Relaxed point defects in ScIrO4 (P21/c)

Each is one defect in a periodic cell, named by the atoms that it adds and removes. Nearby atoms may have rearranged, and its site needn't be the most stable one. Unless it was free, the lattice is the bulk crystal's, which may come from another functional.

One interstitial He atom (HeIr8O32Sc8), relaxed in r2SCAN with the lattice free:
49
Lattice="1.2735 -5.1573 -7.0734 -1.2857 -5.1449 7.0621 -8.647 20.6018 7.0469" pbc="T T T"
O -1.87 0.522 -3.113
Sc -0.718 -1.206 -2.555
O -2.826 3.049 -2.177
O -0.482 -2.921 -1.434
Ir -2.228 1.329 -1.373
O -3.951 5.632 -1.346
O -1.378 -0.298 -0.731
O -4.91 8.248 -0.41
O -2.488 2.07 0.419
He -0.487 -3.874 0.493
O -5.96 10.623 0.741
Sc -1.397 -6.486 1.014
Sc -1.385 -1.297 1.033
O -3.456 4.689 1.359
Ir -5.166 8.99 1.381
O -6.919 13.289 1.41
O -1.115 0.371 2.206
Ir -2.872 1.262 2.16
Ir -2.854 6.409 2.169
O -4.58 7.264 2.181
O -1.137 -4.853 2.292
Sc -6.667 11.55 2.554
O -2.01 -2.276 2.815
O -2.022 2.878 2.804
O -5.553 9.805 3.127
O -3.144 0.514 3.942
O -6.665 7.448 4.254
O -6.659 12.593 4.272
Sc -2.016 -1.231 4.552
O -4.101 3.069 4.876
Ir -5.823 3.917 4.91
Ir -5.819 9.067 4.923
O -7.56 9.974 4.892
O -7.568 15.113 4.889
O -1.763 -2.913 5.729
Ir -3.513 1.342 5.672
O -5.23 5.639 5.719
Sc -7.287 16.8 6.034
Sc -7.31 11.658 6.067
O -2.691 -0.302 6.331
O -6.21 8.255 6.665
O -3.769 2.083 7.479
O -7.302 10.629 7.804
O -4.725 4.687 8.434
O -8.2 13.256 8.405
Ir -6.46 9.007 8.461
O -5.868 7.277 9.262
Sc -7.95 11.573 9.586
O -6.829 9.829 10.2

One interstitial H atom (HIr12O48Sc12, net moment 1 μB), relaxed in r2SCAN with the lattice free:
73
Lattice="-1.2968 -5.1617 7.057 -7.3895 -5.1582 -0.0226 -1.2965 -20.6372 7.0644" pbc="T T T"
O -5.978 -4.825 0.725
O -6.919 -7.372 1.314
O -3.429 -5.655 1.332
Ir -5.153 -6.487 1.359
Ir -2.757 -3.976 2.132
O -4.567 -8.212 2.164
O -1.027 -4.854 2.153
Sc -6.635 -9.053 2.492
O -1.98 -7.457 2.788
O -5.559 -10.834 3.091
O -3.112 -9.81 3.925
O -3.06 -4.678 3.925
O -6.692 -13.193 4.232
O -6.664 -8.036 4.239
Sc -2.016 -11.572 4.518
Sc -1.988 -6.439 4.54
O -4.102 -12.438 4.85
Ir -5.85 -16.714 4.886
O -7.592 -15.825 4.872
Ir -5.827 -11.577 4.881
O -7.573 -10.673 4.864
O -4.093 -7.274 4.874
O -5.234 -15.005 5.687
Ir -3.505 -14.164 5.656
O -1.758 -13.255 5.697
O -5.23 -9.854 5.677
Ir -3.508 -9.008 5.667
O -1.757 -8.103 5.73
Sc -7.318 -19.29 5.998
Sc -7.315 -14.132 6.033
Sc -7.311 -8.985 6.037
O -2.664 -15.79 6.304
O -2.666 -10.635 6.311
O -6.208 -22.698 6.632
O -6.194 -17.544 6.617
O -6.198 -12.387 6.623
O -3.766 -18.573 7.444
O -3.768 -13.432 7.45
O -3.788 -8.293 7.464
O -7.364 -20.323 7.731
O -7.292 -15.17 7.76
Sc -2.652 -16.821 8.044
Sc -2.653 -11.686 8.033
Sc -2.665 -22.006 8.067
O -8.217 -22.873 8.386
Ir -6.51 -21.914 8.407
O -4.781 -21.103 8.385
O -8.214 -17.702 8.353
Ir -6.466 -16.801 8.408
O -4.739 -15.962 8.392
O -2.425 -20.309 9.219
Ir -4.163 -19.386 9.187
O -5.881 -18.535 9.204
O -2.397 -15.149 9.234
Ir -4.142 -14.237 9.193
O -5.863 -23.638 9.404
Sc -7.99 -19.368 9.541
Sc -8.011 -24.591 9.552
O -3.297 -17.773 9.837
O -3.264 -22.937 9.859
O -6.837 -26.311 10.16
O -6.894 -21.114 10.154
H -5.707 -23.285 10.323
O -4.42 -20.137 10.976
O -7.982 -23.505 11.269
Sc -3.282 -21.89 11.577
O -8.859 -26.132 11.881
O -5.402 -22.772 11.86
Ir -7.112 -27.054 11.95
O -6.515 -25.333 12.739
Ir -4.781 -24.49 12.726
O -3.042 -23.566 12.774
O -3.946 -26.104 13.393

One interstitial Na atom (Ir12NaO48Sc12, net moment 1 μB), relaxed in r2SCAN with the lattice free:
73
Lattice="-1.3109 -5.1378 7.081 -7.4027 -5.1592 -0.0283 -1.3117 -20.6144 7.035" pbc="T T T"
O -6.105 -4.882 0.715
O -3.518 -5.63 1.349
O -7.011 -7.388 1.43
Ir -5.249 -6.5 1.376
O -4.642 -8.222 2.185
O -1.13 -4.849 2.228
Ir -2.906 -3.91 2.163
Sc -6.622 -9.117 2.681
O -2.077 -7.465 2.797
O -5.551 -10.85 3.082
O -3.182 -9.833 3.886
O -3.154 -4.649 3.957
O -6.676 -13.179 4.134
O -6.727 -8.004 4.289
Sc -2.062 -11.551 4.545
Sc -2.016 -6.426 4.547
Ir -5.849 -16.75 4.846
O -7.615 -15.864 4.819
O -7.597 -10.635 4.818
O -4.137 -12.439 4.871
Ir -5.851 -11.563 4.89
O -4.144 -7.255 4.852
O -5.235 -15.03 5.646
Ir -3.59 -8.987 5.608
O -1.721 -8.148 5.613
Ir -3.513 -14.154 5.655
O -1.775 -13.253 5.693
O -5.32 -9.829 5.693
Sc -7.164 -14.154 5.845
Sc -7.348 -19.292 5.991
Sc -7.364 -8.982 6.07
O -2.683 -15.782 6.304
O -2.768 -10.645 6.341
O -6.249 -22.676 6.61
O -6.248 -17.529 6.602
O -6.281 -12.36 6.64
O -3.794 -18.555 7.447
O -3.849 -13.424 7.441
Na -1.814 -9.072 7.514
O -3.794 -8.211 7.48
O -7.367 -20.314 7.732
O -7.305 -15.098 7.75
Sc -2.752 -21.864 8.103
Sc -2.705 -16.79 8.068
Sc -2.797 -11.711 8.099
O -8.301 -17.644 8.348
O -8.278 -22.843 8.358
Ir -6.527 -21.94 8.396
O -4.802 -21.064 8.391
Ir -6.531 -16.773 8.383
O -4.796 -15.936 8.381
O -5.936 -23.664 9.195
Ir -4.211 -19.337 9.2
O -5.94 -18.497 9.185
O -2.44 -15.095 9.21
Ir -4.218 -14.228 9.201
O -2.451 -20.229 9.267
Sc -8.013 -24.524 9.536
Sc -8.021 -19.358 9.488
O -3.382 -22.899 9.855
O -3.37 -17.714 9.866
O -6.917 -21.135 10.138
O -6.912 -26.278 10.15
O -4.462 -20.092 10.987
O -8.004 -23.507 11.282
Sc -3.346 -21.858 11.593
O -8.931 -26.113 11.916
O -5.433 -22.729 11.921
Ir -7.173 -26.999 11.952
Ir -4.832 -24.45 12.729
O -6.565 -25.291 12.758
O -3.09 -23.547 12.761
O -3.984 -26.087 13.375

One interstitial F atom (FIr12O48Sc12, net moment 1 μB), relaxed in r2SCAN with the lattice free:
73
Lattice="-1.2352 -5.1312 7.0333 -7.4223 -5.1655 -0.1207 -1.2892 -20.5499 7.005" pbc="T T T"
O -6.054 -4.822 0.661
O -6.953 -7.409 1.205
Ir -5.204 -6.477 1.283
O -3.472 -5.631 1.258
O -4.613 -8.204 2.085
Ir -2.87 -3.937 2.106
O -1.117 -4.855 2.207
Sc -6.733 -9.057 2.425
O -2.018 -7.434 2.723
O -5.598 -10.785 3.014
O -3.324 -4.807 3.782
O -3.144 -9.777 3.868
O -6.677 -13.135 4.142
O -6.718 -7.981 4.169
Sc -1.972 -11.48 4.444
Sc -1.971 -6.361 4.431
O -7.557 -15.768 4.736
Ir -5.803 -16.67 4.826
O -4.091 -12.349 4.76
Ir -5.826 -11.522 4.807
O -7.571 -10.652 4.796
O -4.103 -7.28 4.794
O -5.24 -14.916 5.6
Ir -3.519 -14.069 5.575
O -5.236 -9.804 5.622
Ir -3.498 -8.954 5.607
O -1.739 -8.065 5.611
O -1.769 -13.143 5.659
Sc -7.343 -14.082 5.936
Sc -7.33 -8.933 5.944
Sc -7.405 -19.201 5.978
O -2.721 -15.651 6.247
O -2.625 -10.563 6.254
F -8.566 -22.521 6.358
O -6.185 -12.347 6.535
O -6.164 -22.622 6.575
O -6.187 -17.498 6.552
O -3.661 -18.523 7.329
O -3.754 -13.341 7.376
O -3.706 -8.235 7.404
O -7.311 -20.291 7.682
O -7.319 -15.144 7.665
Sc -2.648 -21.915 7.996
Sc -2.514 -16.747 7.983
Sc -2.58 -11.628 7.977
O -8.183 -17.69 8.246
O -4.713 -21.015 8.296
Ir -6.434 -16.748 8.325
O -4.712 -15.898 8.311
Ir -6.43 -21.889 8.377
O -8.157 -22.712 8.635
O -2.352 -20.213 9.123
Ir -4.082 -19.314 9.103
O -5.813 -18.461 9.112
Ir -4.117 -14.174 9.106
O -5.864 -23.624 9.156
O -2.358 -15.067 9.186
Sc -7.945 -19.348 9.466
Sc -7.986 -24.527 9.556
O -3.305 -22.847 9.767
O -3.242 -17.694 9.753
O -6.88 -26.274 10.039
O -6.724 -21.019 10.1
O -4.314 -20.046 10.902
O -7.884 -23.426 11.26
Sc -3.191 -21.868 11.606
O -8.845 -25.927 11.684
O -5.321 -22.662 11.837
Ir -7.127 -26.937 11.858
O -3.102 -23.956 12.125
O -6.52 -25.248 12.627
Ir -4.803 -24.474 12.578
O -3.997 -26.098 13.245

One interstitial Cu atom (CuIr12O48Sc12, net moment 1 μB), relaxed in r2SCAN with the lattice free:
73
Lattice="-1.3356 -5.1306 7.0861 -7.3959 -5.1668 -0.012 -1.3492 -20.612 7.0185" pbc="T T T"
O -6.087 -4.89 0.713
O -7.011 -7.396 1.444
Ir -5.228 -6.512 1.368
O -3.505 -5.62 1.38
O -1.037 -4.769 2.077
O -4.627 -8.221 2.188
Ir -2.901 -3.91 2.185
Sc -6.569 -9.087 2.715
O -2.055 -7.458 2.839
O -5.557 -10.854 3.07
O -3.179 -9.84 3.878
O -3.084 -4.656 3.992
O -6.694 -13.17 4.123
O -6.725 -7.987 4.313
Sc -2.052 -11.56 4.527
Sc -2.034 -6.439 4.615
Ir -5.851 -16.761 4.84
O -7.615 -15.862 4.808
O -7.619 -10.617 4.79
O -4.136 -12.428 4.872
Ir -5.862 -11.559 4.88
O -4.132 -7.26 4.858
O -5.225 -15.044 5.644
Ir -3.514 -14.144 5.644
Ir -3.598 -9.003 5.596
O -1.778 -13.246 5.682
O -5.327 -9.83 5.674
Sc -7.118 -14.17 5.837
O -1.699 -8.207 5.755
Sc -7.343 -19.299 5.99
Sc -7.366 -8.977 6.086
O -2.689 -15.769 6.296
O -2.755 -10.641 6.362
O -6.238 -22.683 6.616
O -6.272 -17.52 6.598
O -6.296 -12.349 6.628
O -3.819 -18.545 7.439
O -3.859 -13.417 7.44
Cu -1.817 -9.056 7.525
O -3.688 -8.237 7.485
O -7.382 -20.312 7.733
O -7.393 -15.029 7.728
Sc -2.721 -16.786 8.05
Sc -2.79 -21.845 8.137
Sc -2.831 -11.724 8.112
O -8.336 -17.645 8.347
O -8.288 -22.835 8.366
Ir -6.538 -21.938 8.4
O -4.823 -21.051 8.392
Ir -6.578 -16.76 8.378
O -4.834 -15.9 8.368
O -5.975 -23.669 9.199
Ir -4.238 -19.311 9.191
O -5.975 -18.477 9.182
O -2.457 -15.091 9.199
Ir -4.227 -14.22 9.206
O -2.475 -20.202 9.272
Sc -8.01 -24.531 9.532
Sc -8.033 -19.359 9.488
O -3.419 -22.887 9.868
O -3.406 -17.683 9.852
O -6.932 -21.134 10.143
O -6.936 -26.281 10.15
O -4.488 -20.069 10.986
O -8.034 -23.506 11.28
Sc -3.382 -21.852 11.594
O -8.955 -26.114 11.93
O -5.458 -22.736 11.919
Ir -7.198 -26.99 11.955
Ir -4.857 -24.448 12.732
O -6.595 -25.291 12.761
O -3.12 -23.521 12.785
O -4.02 -26.097 13.397

One interstitial C atom (CIr12O48Sc12, net moment 2 μB), relaxed in r2SCAN with the lattice free:
73
Lattice="-1.3025 -5.1413 7.1342 -7.3902 -5.1687 -0.0392 -1.3387 -20.5953 7.1055" pbc="T T T"
O -6.01 -4.867 0.611
O -6.954 -7.381 1.263
Ir -5.18 -6.499 1.326
O -3.454 -5.629 1.339
Ir -2.862 -3.909 2.146
O -4.595 -8.191 2.154
O -1.089 -4.767 2.158
Sc -6.7 -9.021 2.505
O -1.996 -7.43 2.825
O -5.589 -10.803 3.136
O -3.037 -4.643 3.939
O -3.201 -9.747 3.963
O -6.772 -7.938 4.225
O -6.685 -13.194 4.281
Sc -2.075 -11.386 4.488
Sc -1.986 -6.403 4.582
Ir -5.891 -16.689 4.935
O -7.639 -15.788 4.924
O -4.057 -12.447 4.915
Ir -5.812 -11.58 4.917
O -7.568 -10.67 4.864
O -4.144 -7.266 4.914
O -1.505 -13.432 5.46
O -5.288 -14.98 5.717
Ir -3.539 -14.22 5.693
O -5.256 -9.85 5.726
Ir -3.549 -8.978 5.739
O -1.793 -8.082 5.756
Sc -7.267 -8.97 6.01
Sc -7.365 -14.097 6.097
O -2.77 -15.852 6.375
O -2.672 -10.638 6.365
O -6.328 -22.626 6.682
O -6.238 -17.429 6.695
O -6.189 -12.385 6.668
Sc -5.938 -19.354 7.284
O -3.831 -18.553 7.527
O -3.652 -13.44 7.536
O -3.82 -8.242 7.533
O -7.53 -20.329 7.853
O -7.356 -15.096 7.853
Sc -2.74 -21.936 8.109
Sc -2.741 -16.779 8.153
Sc -2.697 -11.593 8.168
O -4.847 -20.954 8.355
O -8.338 -22.851 8.496
Ir -6.592 -21.964 8.51
O -8.259 -17.638 8.502
Ir -6.534 -16.708 8.519
O -4.791 -15.902 8.491
O -5.951 -23.662 9.314
O -2.38 -20.282 9.338
O -5.929 -18.547 9.261
Ir -4.177 -14.177 9.282
Sc -7.913 -24.59 9.432
Ir -4.105 -19.371 9.36
O -2.477 -15.177 9.454
Sc -8.089 -19.352 9.672
O -3.395 -22.847 9.912
O -3.322 -17.744 10.006
O -6.933 -26.289 10.181
O -6.958 -21.155 10.248
O -4.484 -20.178 11.07
O -8.247 -23.699 11.459
Sc -3.459 -21.916 11.697
Ir -7.162 -26.976 12.019
O -9.12 -25.665 12.023
C -9.203 -24.376 12.033
O -5.448 -22.754 12.006
O -6.482 -25.298 12.723
Ir -4.748 -24.428 12.79
O -3.03 -23.498 12.907
O -3.961 -26.06 13.491

One interstitial Al atom (AlIr12O48Sc12, net moment 1 μB), relaxed in r2SCAN with the lattice free:
73
Lattice="-1.341 -5.118 7.0928 -7.3692 -5.1404 0.0088 -1.3068 -20.5888 7.0145" pbc="T T T"
O -6.033 -4.786 0.708
O -6.932 -7.357 1.326
O -3.46 -5.604 1.347
Ir -5.197 -6.439 1.375
Ir -2.856 -3.91 2.15
O -4.595 -8.151 2.19
O -1.099 -4.779 2.155
Sc -6.646 -9.028 2.509
O -2.022 -7.375 2.826
O -5.555 -10.834 3.121
O -3.133 -9.754 3.965
O -3.088 -4.578 3.974
O -6.623 -13.231 4.242
O -6.629 -8.001 4.238
Sc -2.029 -11.531 4.612
Sc -2.069 -6.374 4.579
O -7.569 -10.704 4.821
Ir -5.794 -16.655 4.895
O -7.569 -15.801 4.917
O -4.069 -12.435 4.939
Ir -5.807 -11.593 4.913
O -4.088 -7.215 4.916
Ir -3.444 -14.131 5.748
O -5.243 -9.843 5.717
Ir -3.53 -8.952 5.704
O -1.776 -8.058 5.743
O -5.18 -15 5.755
O -1.692 -13.237 5.751
Sc -7.165 -19.126 5.957
Sc -7.275 -9.067 5.956
Sc -7.321 -14.1 6.055
O -2.521 -15.867 6.415
O -2.686 -10.576 6.369
O -6.458 -22.619 6.598
Al -8.209 -21.806 6.598
O -6.166 -17.455 6.663
O -6.234 -12.342 6.674
O -3.726 -18.538 7.452
O -3.765 -13.366 7.522
O -3.841 -8.203 7.488
O -7.416 -20.368 7.626
O -7.376 -15.109 7.808
Sc -2.664 -21.897 8.005
Sc -2.714 -11.581 8.116
O -8.374 -22.659 8.274
Sc -3.007 -16.715 8.304
O -4.718 -21.055 8.431
O -8.27 -17.644 8.423
Ir -6.441 -21.899 8.518
Ir -6.545 -16.734 8.465
O -4.849 -15.82 8.457
Ir -4.197 -19.332 9.215
O -5.939 -18.485 9.176
O -5.872 -23.614 9.258
O -2.426 -20.296 9.35
O -2.455 -15.031 9.326
Ir -4.207 -14.11 9.277
Sc -8.003 -24.418 9.461
Sc -7.976 -19.328 9.564
O -3.275 -22.901 9.774
O -3.387 -17.715 10
O -6.928 -26.2 10.111
O -6.854 -21.035 10.223
O -4.488 -20.016 11.057
O -7.962 -23.409 11.242
Sc -3.462 -21.743 11.313
Ir -7.124 -26.949 11.922
O -5.389 -22.636 11.919
O -9.001 -26.12 12.103
O -6.509 -25.237 12.748
Ir -4.779 -24.332 12.737
O -2.943 -23.305 12.746
O -3.893 -25.938 13.395

One interstitial S atom (Ir12O48SSc12), relaxed in r2SCAN with the lattice free:
73
Lattice="-1.1723 -5.1178 7.0939 -7.3547 -5.1345 -0.161 -1.0944 -20.6341 6.9907" pbc="T T T"
O -6.048 -4.877 0.603
O -6.84 -7.468 1.099
Ir -5.11 -6.461 1.275
O -3.38 -5.613 1.289
O -4.474 -8.162 2.086
Ir -2.835 -3.897 2.12
O -1.048 -4.762 2.18
Sc -6.57 -9.053 2.417
O -1.763 -7.445 2.758
O -5.504 -10.848 2.971
O -3.039 -9.77 3.88
O -3.03 -4.676 3.91
O -6.567 -13.191 4.137
O -6.592 -7.946 4.115
Sc -2.1 -11.6 4.415
Sc -1.91 -6.399 4.496
O -7.446 -15.877 4.615
O -7.456 -10.615 4.714
O -3.966 -12.365 4.82
Ir -5.726 -11.54 4.775
O -3.969 -7.237 4.798
Ir -4.564 -16.359 5.343
O -1.523 -13.308 5.537
O -5.119 -9.81 5.595
Ir -3.387 -8.961 5.635
Ir -3.323 -14.02 5.723
O -1.645 -8.085 5.664
Sc -7.177 -8.963 5.918
Sc -7.019 -19.231 5.976
O -5.165 -14.62 5.986
Sc -7.183 -13.929 6.101
O -2.715 -15.898 6.268
O -2.488 -10.59 6.256
O -5.982 -22.714 6.419
O -5.7 -17.439 6.573
O -6.045 -12.27 6.556
O -3.487 -18.661 7.404
O -3.627 -8.218 7.448
O -3.431 -13.272 7.498
O -7.183 -20.328 7.571
O -7.166 -15.169 7.682
Sc -2.42 -22.018 8.011
O -7.969 -17.678 7.99
O -8.063 -22.961 8.139
Sc -2.479 -16.85 8.108
Sc -2.407 -11.486 8.061
Ir -6.306 -22.003 8.15
O -4.583 -21.141 8.331
Ir -6.209 -16.748 8.319
O -4.512 -15.873 8.417
O -5.678 -23.708 9.034
Ir -4.03 -19.452 9.137
O -5.739 -18.534 9.132
O -2.211 -15.131 9.241
Ir -3.915 -14.13 9.191
Sc -7.791 -24.62 9.307
O -2.26 -20.411 9.35
Sc -7.86 -19.138 9.329
O -3.018 -22.943 9.769
O -3.168 -17.802 9.83
O -7.068 -21.132 9.877
O -6.609 -26.277 9.992
O -7.8 -23.172 11.021
O -4.421 -20.229 11.083
S -7.421 -21.744 11.207
Sc -2.877 -21.867 11.452
O -4.904 -22.984 11.624
Ir -6.789 -26.987 11.805
O -8.513 -25.956 11.792
O -6.193 -25.262 12.662
Ir -4.403 -24.527 12.681
O -2.674 -23.561 12.668
O -3.566 -26.131 13.367
